Relaxed structures from a DFT study of CH3NH2 adsorbed on N/Ti-terminated TiN(100)

They can include metastable forms and reference structures, such as a clean host or a free molecule. Learned potentials proposed many of the starting structures, and made any amorphous part.

A slab (CH5N49Ti48), relaxed in rev-vdW-DF2 with the first 48 atoms held:
103
Lattice="10.7848 0 0 -4.148 9.9552 0 0 0 22.5" pbc="T T F"
N 0.01 0 6
Ti 2.084 0.415 6
N 4.158 0.83 6
Ti 6.232 1.244 6
N 8.306 1.659 6
Ti -0.405 2.074 6
N 1.669 2.489 6
Ti 3.743 2.904 6
N 5.817 3.318 6
Ti 7.891 3.733 6
N -0.82 4.148 6
Ti 1.254 4.563 6
N 3.328 4.978 6
Ti 5.402 5.392 6
N 7.476 5.807 6
Ti -1.234 6.222 6
N 0.84 6.637 6
Ti 2.914 7.052 6
N 4.988 7.466 6
Ti 7.062 7.881 6
N -1.649 8.296 6
Ti 0.425 8.711 6
N 2.499 9.126 6
Ti 4.573 9.54 6
Ti 0.01 0 8.115
N 2.084 0.415 8.115
Ti 4.158 0.83 8.115
N 6.232 1.244 8.115
Ti 8.306 1.659 8.115
N -0.405 2.074 8.115
Ti 1.669 2.489 8.115
N 3.743 2.904 8.115
Ti 5.817 3.318 8.115
N 7.891 3.733 8.115
Ti -0.82 4.148 8.115
N 1.254 4.563 8.115
Ti 3.328 4.978 8.115
N 5.402 5.392 8.115
Ti 7.476 5.807 8.115
N -1.234 6.222 8.115
Ti 0.84 6.637 8.115
N 2.914 7.052 8.115
Ti 4.988 7.466 8.115
N 7.062 7.881 8.115
Ti -1.649 8.296 8.115
N 0.425 8.711 8.115
Ti 2.499 9.126 8.115
N 4.573 9.54 8.115
Ti 2.088 0.419 10.219
N 4.159 0.829 10.243
Ti 6.232 1.221 10.232
N 8.306 1.659 10.241
Ti -0.401 2.077 10.22
N 1.67 2.488 10.24
Ti 3.741 2.897 10.219
N 5.817 3.314 10.243
Ti 7.892 3.738 10.22
N -0.82 4.148 10.241
Ti 1.253 4.557 10.22
N 3.328 4.981 10.245
Ti 5.405 5.398 10.219
N 7.476 5.807 10.241
Ti -1.239 6.219 10.22
N 0.84 6.637 10.243
Ti 2.913 7.074 10.232
N 4.986 7.467 10.243
Ti 7.056 7.876 10.219
N -1.646 8.297 10.245
Ti 0.446 8.719 10.232
N 2.499 9.126 10.239
Ti 4.551 9.532 10.232
N -4.142 9.954 10.243
Ti 0.013 0.001 12.232
Ti 4.15 0.835 12.233
Ti 8.31 1.666 12.23
Ti 1.668 2.489 12.236
Ti 5.817 3.321 12.232
Ti -0.82 4.148 12.235
Ti 3.329 4.972 12.234
Ti 7.477 5.806 12.236
Ti 0.835 6.631 12.231
Ti 4.996 7.461 12.234
Ti -1.654 8.294 12.234
Ti 2.503 9.133 12.326
N 2.082 0.415 12.388
N 6.23 1.257 12.388
N -0.405 2.074 12.39
N 3.742 2.905 12.389
N 7.891 3.733 12.39
N 1.254 4.563 12.388
N 5.403 5.39 12.388
N -1.234 6.221 12.389
N 2.915 7.038 12.391
N 7.063 7.881 12.389
N 0.411 8.707 12.391
N 4.585 9.544 12.388
N 2.449 9.064 14.618
H 2.793 8.125 14.842
H 1.447 9.067 14.839
H 8.374 0.101 15.147
H 6.912 1.12 15.139
C 7.307 0.131 15.409
H 3.053 9.943 16.497

A slab (CH5N49Ti48), relaxed in rev-vdW-DF2 with the first 48 atoms held:
103
Lattice="10.7848 0 0 -4.148 9.9552 0 0 0 22.5" pbc="T T F"
N 0.01 0 6
Ti 2.084 0.415 6
N 4.158 0.83 6
Ti 6.232 1.244 6
N 8.306 1.659 6
Ti -0.405 2.074 6
N 1.669 2.489 6
Ti 3.743 2.904 6
N 5.817 3.318 6
Ti 7.891 3.733 6
N -0.82 4.148 6
Ti 1.254 4.563 6
N 3.328 4.978 6
Ti 5.402 5.392 6
N 7.476 5.807 6
Ti -1.234 6.222 6
N 0.84 6.637 6
Ti 2.914 7.052 6
N 4.988 7.466 6
Ti 7.062 7.881 6
N -1.649 8.296 6
Ti 0.425 8.711 6
N 2.499 9.126 6
Ti 4.573 9.54 6
Ti 0.01 0 8.115
N 2.084 0.415 8.115
Ti 4.158 0.83 8.115
N 6.232 1.244 8.115
Ti 8.306 1.659 8.115
N -0.405 2.074 8.115
Ti 1.669 2.489 8.115
N 3.743 2.904 8.115
Ti 5.817 3.318 8.115
N 7.891 3.733 8.115
Ti -0.82 4.148 8.115
N 1.254 4.563 8.115
Ti 3.328 4.978 8.115
N 5.402 5.392 8.115
Ti 7.476 5.807 8.115
N -1.234 6.222 8.115
Ti 0.84 6.637 8.115
N 2.914 7.052 8.115
Ti 4.988 7.466 8.115
N 7.062 7.881 8.115
Ti -1.649 8.296 8.115
N 0.425 8.711 8.115
Ti 2.499 9.126 8.115
N 4.573 9.54 8.115
N 0.01 0 10.243
Ti 2.083 0.437 10.232
N 4.157 0.83 10.243
Ti 6.227 1.24 10.218
N 8.31 1.661 10.245
Ti -0.384 2.082 10.232
N 1.669 2.489 10.239
Ti 3.722 2.895 10.232
N 5.814 3.317 10.243
Ti 7.895 3.737 10.219
N -0.818 4.147 10.243
Ti 1.255 4.54 10.232
N 3.329 4.978 10.241
Ti 5.406 5.395 10.22
N 7.477 5.807 10.241
Ti -1.237 6.216 10.218
N 0.839 6.633 10.243
Ti 2.915 7.056 10.22
N 4.988 7.466 10.241
Ti 7.061 7.876 10.22
N -1.649 8.3 10.245
Ti 0.427 8.716 10.219
N 2.498 9.126 10.24
Ti 4.569 9.537 10.22
Ti 4.166 0.824 12.233
Ti 8.301 1.657 12.234
Ti 5.82 3.319 12.232
Ti -0.828 4.153 12.234
Ti 3.333 4.984 12.23
Ti 7.475 5.807 12.236
Ti 0.839 6.639 12.232
Ti 4.987 7.466 12.235
Ti -1.649 8.291 12.234
Ti 2.5 9.124 12.236
Ti -4.142 9.949 12.231
Ti 1.674 2.496 12.326
N 2.086 0.401 12.391
N 6.234 1.244 12.389
N -0.418 2.071 12.391
N 3.756 2.907 12.388
N 7.889 3.733 12.389
N 1.253 4.575 12.388
N 5.402 5.392 12.39
N -1.235 6.223 12.389
N 2.914 7.051 12.39
N 7.061 7.881 12.389
N 0.426 8.709 12.389
N 4.573 9.54 12.389
N 1.628 2.422 14.618
H 2 1.493 14.84
H 0.628 2.396 14.842
H 3.379 3.462 15.138
H 1.892 4.441 15.142
C 2.314 3.462 15.408
H 2.219 3.312 16.495
